Relaxed point defects in La3AlO6 (Cmc21)

Each is one defect in a periodic cell, named by the atoms that it adds and removes. Nearby atoms may have rearranged, and its site needn't be the most stable one. Unless it was free, the lattice is the bulk crystal's, which may come from another functional.

One interstitial O atom (Al8La24O49, charge -2), relaxed in r2SCAN:
81
Lattice="-9.3669 0 5.637 -9.3669 0 -5.637 0 -11.7823 0" pbc="T T T"
Al -9.449 -3.671 -5.262
O -9.453 -5.335 -4.632
O -8.057 -2.938 -4.474
O -10.786 -2.891 -4.381
O -8.031 -11.425 -4.157
O -9.383 -8.349 -4.164
O -10.874 -11.665 -4.122
O -6.395 -1.258 -3.038
La -9.257 -1.203 -2.856
La -6.449 -10.669 -2.642
La -12.216 -10.529 -2.639
La -11.15 -4.622 -2.632
La -7.493 -4.55 -2.618
Al -9.352 -8.152 -2.401
Al -14.071 -2.279 -2.38
Al -4.886 -2.116 -2.448
O -9.357 -6.476 -1.778
O -14.025 -0.612 -1.752
O -10.738 -8.912 -1.557
O -7.981 -8.911 -1.554
O -12.679 -3.06 -1.565
O -3.406 -2.997 -1.56
O -4.413 -0.526 -1.617
O -15.435 -3.078 -1.548
O -9.313 -3.37 -1.351
O -6.018 -3.143 -1.355
O -14.019 -9.278 -1.335
O -4.671 -9.258 -1.32
O -15.543 -6.055 -1.301
O -12.542 -6.021 -1.301
O -6.16 -6.027 -1.31
O -3.199 -5.981 -1.316
O -10.839 -0.127 -1.314
O -7.966 -0.046 -1.192
La -9.389 -10.5 0.009
La -14.055 -4.64 -0.032
La -4.681 -4.611 0.002
La -16.908 -7.187 0.206
La -7.533 -7.169 0.166
La -11.15 -7.127 0.203
La -1.796 -7.112 0.16
La -12.239 -1.264 0.18
La -6.515 -1.265 0.187
La -2.895 -1.271 0.169
La -15.872 -1.294 0.332
Al -13.993 -9.499 0.424
Al -4.68 -9.499 0.435
Al -9.324 -3.606 0.408
O -13.937 -11.164 1.046
O -9.341 -5.277 1.014
O -4.708 -11.149 1.108
O -10.697 -2.819 1.218
O -15.377 -8.75 1.259
O -12.626 -8.718 1.262
O -6.045 -8.72 1.287
O -3.286 -8.737 1.256
O -7.967 -2.842 1.282
O -10.835 -11.66 1.53
O -9.337 -8.357 1.476
O -15.553 -5.763 1.524
O -12.577 -5.781 1.501
O -6.179 -5.765 1.531
O -3.18 -5.771 1.537
O -13.831 -2.658 1.472
O -4.714 -2.472 1.497
O -7.861 -11.648 1.559
La -14.053 -7.165 2.812
La -4.671 -7.144 2.803
La -9.333 -1.234 2.829
La -12.237 -10.544 3.028
La -7.606 -4.67 3.025
La -11.36 -4.441 2.955
La -6.461 -10.557 3.057
Al -9.333 -8.151 3.233
O -9.267 -6.505 3.889
O -10.746 -8.882 4.043
O -7.976 -8.952 4.075
O -9.465 -3.423 4.253
O -10.82 -0.13 4.331
O -7.863 -0.14 4.363
La -9.404 -10.496 5.601

One interstitial O atom (Al8La24O49, charge -1, atomic moments summing to 0.9 μB), loosely relaxed in r2SCAN:
81
Lattice="-9.3669 0 5.637 -9.3669 0 -5.637 0 -11.7823 0" pbc="T T T"
Al -9.371 -3.62 -5.217
O -9.37 -5.286 -4.587
O -10.748 -2.858 -4.372
O -8 -2.853 -4.372
O -8.004 -11.525 -4.15
O -9.366 -8.365 -4.157
O -10.888 -11.668 -4.119
O -6.169 -1.079 -2.872
La -9.348 -1.203 -2.826
La -12.246 -10.517 -2.642
La -6.554 -10.501 -2.644
La -11.171 -4.606 -2.626
La -7.547 -4.643 -2.613
Al -9.384 -8.137 -2.399
Al -14.084 -2.262 -2.396
Al -4.791 -2.273 -2.448
O -9.375 -6.463 -1.778
O -14.063 -0.595 -1.765
O -4.444 -0.609 -1.679
O -10.766 -8.902 -1.565
O -3.352 -3.055 -1.571
O -12.683 -3.032 -1.582
O -8.017 -8.891 -1.539
O -15.437 -3.054 -1.536
O -6.012 -3.2 -1.438
O -14.036 -9.263 -1.35
O -4.693 -9.288 -1.349
O -6.168 -6.071 -1.301
O -15.545 -6.042 -1.31
O -12.551 -6.009 -1.303
O -3.187 -6.017 -1.306
O -9.34 -3.363 -1.34
O -10.886 -0.111 -1.302
O -8.014 -0.024 -1.218
La -9.416 -10.492 0.021
La -14.056 -4.641 -0.023
La -4.686 -4.643 -0.014
La -6.541 -1.271 0.114
La -16.91 -7.179 0.185
La -7.54 -7.172 0.2
La -11.156 -7.119 0.192
La -1.791 -7.129 0.182
La -12.238 -1.276 0.194
La -2.878 -1.294 0.184
La -15.835 -1.241 0.305
Al -14.001 -9.499 0.407
Al -4.681 -9.509 0.412
Al -9.338 -3.608 0.418
O -13.939 -11.167 1.014
O -9.351 -5.277 1.037
O -4.689 -11.171 1.052
O -15.394 -8.755 1.245
O -3.295 -8.735 1.237
O -12.638 -8.716 1.255
O -6.046 -8.736 1.272
O -10.703 -2.832 1.257
O -7.962 -2.842 1.26
O -13.891 -2.662 1.44
O -10.839 -11.664 1.534
O -7.862 -11.666 1.539
O -9.358 -8.361 1.485
O -15.544 -5.78 1.52
O -12.557 -5.771 1.512
O -6.168 -5.765 1.531
O -3.168 -5.765 1.531
O -4.722 -2.475 1.476
La -14.039 -7.147 2.807
La -4.666 -7.144 2.803
La -9.338 -1.246 2.825
La -6.471 -10.554 3.024
La -12.233 -10.519 3.003
La -7.571 -4.637 3.02
La -11.249 -4.544 2.989
Al -9.352 -8.149 3.241
O -9.318 -6.494 3.891
O -10.753 -8.899 4.058
O -7.99 -8.95 4.075
O -9.391 -3.399 4.296
O -10.846 -0.129 4.334
O -7.858 -0.138 4.364
La -9.403 -10.518 5.602
